Relaxed structures: In0.6875Ga0.3125As/In0.3125Al0.6875As on InP(001)

Each layer is strained to the substrate's lattice, and an alloy is one quasirandom cell.

A superlattice of the two layers (Al15As48Ga6In27), relaxed in r2SCAN:
96
Lattice="8.3226 0 0 0 8.3226 0 0 0 35.1539" pbc="T T T"
In 0.033 4.181 0.747
In 4.132 4.179 0.753
In 0.026 8.307 0.762
Ga 4.131 8.312 0.763
As 6.132 0.015 2.193
As 6.245 4.146 2.25
As 2.081 4.177 2.328
As 2.189 8.307 2.264
In 2.121 2.076 3.845
In 6.201 2.077 3.821
In 6.203 6.246 3.765
In 2.124 6.248 3.872
As 8.315 2.071 5.347
As 8.287 6.254 5.311
As 4.206 6.143 5.435
As 4.169 2.185 5.469
Ga 4.186 4.183 6.91
In 8.292 4.181 6.891
In 4.188 8.309 6.886
In 8.288 8.306 6.888
As 2.18 4.26 8.328
As 6.137 4.16 8.424
As 2.078 8.226 8.385
As 6.237 0.003 8.481
In 2.109 2.087 9.798
Ga 6.2 2.079 9.805
Ga 2.116 6.243 9.79
Ga 6.21 6.244 9.799
As 0.002 6.228 11.095
As 8.216 2.092 11.179
As 4.164 6.329 11.204
As 4.256 1.989 11.286
In 4.188 4.179 12.704
In 8.292 4.183 12.707
Ga 4.188 8.303 12.695
In 8.298 8.3 12.704
As 2.194 0.008 14.129
As 2.081 4.147 14.208
As 6.129 8.297 14.199
As 6.237 4.178 14.285
In 2.126 6.252 15.716
In 2.126 2.065 15.758
In 6.194 2.063 15.787
In 6.192 6.254 15.827
As 0.01 2.052 17.275
As 0.038 6.268 17.255
As 4.147 2.175 17.416
As 4.113 6.143 17.398
In 0.036 4.171 18.798
In 0.041 8.31 18.848
Al 4.128 4.171 18.852
In 4.124 8.31 18.854
As 6.158 4.254 20.232
As 6.246 8.232 20.341
As 2.167 4.154 20.363
As 2.08 0.005 20.473
In 6.233 2.107 21.737
Al 2.093 6.22 21.749
Al 6.232 6.219 21.699
Al 2.093 2.1 21.768
As 4.187 6.237 23.087
As 8.301 6.225 23.07
As 0.091 2.087 23.196
As 4.072 2.081 23.215
Al 4.17 4.192 24.477
Al 8.317 4.19 24.476
Al 4.17 8.287 24.482
Al 8.317 8.285 24.481
As 6.243 4.16 25.837
As 2.082 4.272 25.767
As 2.091 8.213 25.8
As 6.233 8.321 25.869
In 2.1 2.1 27.224
Al 6.229 2.1 27.226
Al 2.096 6.221 27.219
Al 6.23 6.221 27.215
As 0.01 6.222 28.509
As 8.224 2.095 28.632
As 4.155 6.136 28.581
As 4.267 2.185 28.702
Al 4.168 4.2 30.113
In 0.007 8.28 30.103
In 4.164 8.285 30.087
In 0.006 4.201 30.166
As 2.211 4.169 31.63
As 6.123 4.287 31.59
As 6.241 8.207 31.629
As 2.091 8.322 31.668
Al 2.12 2.078 32.992
In 6.207 2.085 33.015
Al 2.118 6.251 33.003
Al 6.207 6.249 33.051
As 0.014 6.237 34.3
As 0.113 2.089 34.371
As 4.147 6.343 34.423
As 4.052 1.985 34.49
